Relaxed point defects in In2AlGa3As6 (P1)

Each is one defect in a periodic cell, named by the atoms that it adds and removes. Nearby atoms may have rearranged, and its site needn't be the most stable one. Unless it was free, the lattice is the bulk crystal's, which may come from another functional.

One As vacancy (Al4As23Ga12In8, charge +3), relaxed in r2SCAN+rVV10:
47
Lattice="2.3751 -8.1813 6.6741 -8.2726 -2.0335 6.6743 -9.4629 -4.0959 -6.6915" pbc="T T T"
In -8.014 -6.542 -3.224
As -8.379 -10.08 -0.863
As -11.858 -8.302 -0.886
As -4.783 -3.976 -0.874
As -15.183 -6.162 -0.741
As -8.173 -6.126 -0.709
Ga -7.027 -8.195 -0.025
In -10.696 -6.149 -0.026
In -3.582 -6.122 -0.018
Al -7.055 -4.079 -0.017
Ga -3.526 -2.046 -0.039
As -10.712 -10.259 2.413
As -3.554 -10.316 2.424
As -13.987 -8.141 2.41
As -6.992 -8.144 2.434
As -7.153 -4.154 2.434
As -0.116 -4.198 2.437
As -3.362 -2.089 2.435
As -10.702 -6.031 2.572
As -3.631 -6.045 2.577
Ga -13.015 -10.221 3.309
In -2.3 -8.161 3.316
Ga -5.935 -6.072 3.334
Ga -9.444 -4.088 3.303
In -5.871 -2.054 3.309
In -9.442 -8.173 3.363
Ga -12.999 -6.09 3.367
Ga -2.384 -4.13 3.383
Ga -9.946 -12.263 3.461
Ga -5.65 -9.843 3.458
As -9.507 -12.15 5.822
As -5.969 -10.359 5.771
As -13.037 -10.307 5.757
As -5.986 -6.034 5.789
As -9.508 -4.209 5.782
As -9.352 -8.169 5.94
As -2.264 -8.215 5.915
Ga -4.687 -4.159 6.646
Al -11.834 -12.235 6.652
Ga -8.251 -10.189 6.65
In -4.763 -8.17 6.662
Al -1.215 -6.181 6.659
Al -8.254 -6.132 6.66
As -8.115 -10.235 9.113
As -4.801 -8.081 9.267
Ga -7.123 -8.172 10.003
In -5.89 -10.198 12.923

One interstitial Ga atom (Al4As24Ga13In8, charge +1), loosely relaxed in r2SCAN+rVV10:
49
Lattice="2.3751 -8.1813 6.6741 -8.2726 -2.0335 6.6743 -9.4629 -4.0959 -6.6915" pbc="T T T"
As -9.546 -3.958 -4.096
In -8.254 -6.117 -3.429
As -8.356 -10.068 -0.893
As -11.832 -8.228 -0.892
As -15.307 -6.155 -0.788
As -7.913 -6.132 -0.836
As -4.755 -3.91 -0.716
In -10.352 -6.053 -0.126
Al -10.636 -10.192 0.004
Ga -6.996 -8.237 -0.015
In -3.548 -6.109 0.038
Al -7.072 -4.036 0.034
Ga -3.46 -1.977 0.056
Ga -12.944 -6.197 0.847
As -10.69 -10.281 2.449
As -14.036 -8.165 2.436
As -6.956 -8.18 2.433
As -3.618 -10.265 2.495
As -7.177 -4.157 2.464
As -0.075 -4.143 2.455
As -3.394 -1.992 2.505
As -10.692 -5.999 2.588
As -3.618 -6.024 2.634
Ga -12.979 -10.213 3.311
In -9.424 -8.172 3.325
Ga -5.958 -6.114 3.293
Ga -2.367 -4.049 3.338
In -5.89 -2.034 3.291
Ga -9.472 -12.201 3.358
Ga -5.921 -10.205 3.354
In -2.307 -8.161 3.356
Ga -9.458 -4.032 3.351
Ga -13.034 -6.051 3.541
As -6.056 -6.123 5.748
As -9.481 -12.124 5.81
As -12.992 -10.279 5.767
As -5.934 -10.318 5.799
As -9.49 -4.161 5.795
As -9.343 -8.178 5.928
As -2.223 -8.155 5.953
Ga -4.79 -4.24 6.564
Al -11.841 -12.231 6.655
Ga -8.213 -10.199 6.682
In -4.728 -8.179 6.675
In 2.302 -8.135 6.661
Al -8.321 -6.124 6.684
As -8.119 -10.178 9.145
As -4.799 -8.045 9.272
Ga -7.118 -8.105 10.014

One interstitial Ga atom (Al4As24Ga13In8, charge +2, atomic moments summing to 0.6 μB), relaxed in r2SCAN+rVV10:
49
Lattice="2.3751 -8.1813 6.6741 -8.2726 -2.0335 6.6743 -9.4629 -4.0959 -6.6915" pbc="T T T"
As -9.563 -4.028 -4.063
In -8.31 -6.305 -3.235
As -8.372 -10.072 -0.873
As -11.827 -8.279 -0.888
As -15.245 -6.131 -0.798
As -4.807 -3.966 -0.82
As -8.151 -6.165 -0.676
Al -10.648 -10.229 0.023
Ga -7.042 -8.212 0.024
In -10.673 -6.116 0.001
In -3.547 -6.103 -0.002
Al -7.098 -4.095 0.017
Ga -3.504 -2.06 0.018
Ga -15.405 -6.155 1.733
As -10.69 -10.273 2.465
As -3.553 -10.217 2.501
As -14.031 -8.216 2.486
As -6.958 -8.171 2.477
As -7.18 -4.203 2.464
As -0.101 -4.226 2.461
As -3.394 -2.058 2.486
As -10.687 -6.041 2.598
As -3.648 -6.018 2.598
In -5.903 -2.072 3.201
Ga -9.575 -12.254 3.376
Ga -12.967 -10.308 3.389
Ga -5.944 -10.167 3.409
In -9.413 -8.185 3.369
In -2.238 -8.044 3.405
Ga -12.951 -6.088 3.42
Ga -5.945 -6.113 3.366
Ga -9.463 -4.094 3.356
Ga -2.382 -4.104 3.364
As -9.491 -12.142 5.82
As -13.037 -10.289 5.821
As -5.927 -10.32 5.834
As -5.993 -6.019 5.817
As -9.504 -4.212 5.799
As -9.316 -8.19 5.959
As -2.225 -8.192 5.988
In 2.236 -8.157 6.6
Ga -4.642 -4.157 6.632
Al -11.777 -12.206 6.658
Ga -8.216 -10.224 6.686
In -4.742 -8.145 6.672
Al -8.27 -6.132 6.695
As -8.09 -10.236 9.147
As -4.821 -8.073 9.283
Ga -7.13 -8.165 10.04

As in place of one In atom (Al4As25Ga12In7, charge +1, atomic moments summing to 0.6 μB), relaxed in r2SCAN+rVV10:
48
Lattice="2.3751 -8.1813 6.6741 -8.2726 -2.0335 6.6743 -9.4629 -4.0959 -6.6915" pbc="T T T"
As -9.54 -4.007 -4.104
In -8.262 -6.181 -3.393
As -8.357 -10.113 -0.897
As -11.854 -8.288 -0.909
As -4.799 -3.956 -0.873
As -15.24 -6.147 -0.76
As -8.141 -6.15 -0.783
In -3.593 -6.118 -0.052
In -7.104 -12.243 -0.038
Al -10.636 -10.221 -0.009
Ga -14.134 -8.186 -0.022
Ga -7.092 -8.201 -0.02
In -10.635 -6.153 -0.032
Al -7.093 -4.094 -0.016
Ga -3.493 -2.05 -0.009
As -3.6 -10.308 2.449
As -14.049 -8.187 2.447
As -0.082 -4.198 2.411
As -7.15 -4.147 2.433
As -10.719 -10.327 2.475
As -6.984 -8.159 2.485
As -3.402 -2.044 2.456
As -10.667 -6.072 2.608
As -3.624 -6.052 2.56
Ga -5.91 -10.261 3.346
As -9.428 -8.213 3.323
In -2.325 -8.192 3.334
Ga -5.945 -6.067 3.342
Ga -9.428 -4.076 3.33
Ga -2.371 -4.095 3.323
In -5.871 -2.043 3.327
Ga -9.464 -12.275 3.355
Ga -13.044 -10.224 3.357
Ga -13.054 -6.128 3.35
As -9.519 -12.179 5.817
As -13.054 -10.331 5.812
As -5.92 -10.316 5.788
As -9.326 -8.187 5.847
As -5.963 -6 5.795
As -9.486 -4.156 5.774
As -2.224 -8.186 5.944
Ga -8.211 -10.265 6.624
Al -8.26 -6.101 6.626
Al -11.817 -12.276 6.672
In -4.738 -8.146 6.655
As -8.138 -10.232 9.1
As -4.798 -8.08 9.26
Ga -7.122 -8.151 9.996

Ga in place of one As atom (Al4As23Ga13In8, charge -1, atomic moments summing to 0.6 μB), relaxed in r2SCAN+rVV10:
48
Lattice="2.3751 -8.1813 6.6741 -8.2726 -2.0335 6.6743 -9.4629 -4.0959 -6.6915" pbc="T T T"
Ga -9.561 -3.941 -4.021
In -8.324 -6.088 -3.451
As -8.332 -10.121 -0.868
As -11.844 -8.279 -0.9
As -4.812 -3.978 -0.883
As -8.149 -6.158 -0.798
As -15.231 -6.144 -0.754
In -7.084 -12.265 0.024
Al -10.631 -10.226 0.007
Ga -14.127 -8.191 0.003
Ga -7.051 -8.177 -0.01
In -10.648 -6.104 -0.023
In -3.568 -6.123 -0.024
Al -7.119 -4.091 -0.033
Ga -3.514 -2.073 0.005
As -7.189 -4.144 2.435
As -10.718 -10.328 2.455
As -3.57 -10.27 2.456
As -14.074 -8.186 2.468
As -6.921 -8.121 2.458
As -0.053 -4.208 2.464
As -3.449 -2.066 2.471
As -10.719 -6.07 2.597
As -3.617 -6.039 2.59
Ga -5.905 -10.214 3.224
Ga -9.452 -12.275 3.279
Ga -12.994 -10.192 3.312
In -9.4 -8.233 3.301
In -2.291 -8.176 3.322
Ga -13.058 -6.108 3.318
Ga -5.945 -6.056 3.33
Ga -9.477 -4.11 3.338
Ga -2.356 -4.09 3.326
In -5.911 -2.046 3.324
As -5.935 -10.315 5.74
As -9.536 -12.161 5.783
As -13.033 -10.322 5.776
As -5.981 -5.997 5.803
As -9.488 -4.181 5.807
As -9.322 -8.206 5.916
As -2.224 -8.193 5.933
Ga -8.217 -10.262 6.64
In -4.752 -8.161 6.644
Al -11.801 -12.26 6.68
Al -8.275 -6.146 6.684
As -8.098 -10.234 9.124
As -4.793 -8.06 9.264
Ga -7.105 -8.162 10.018
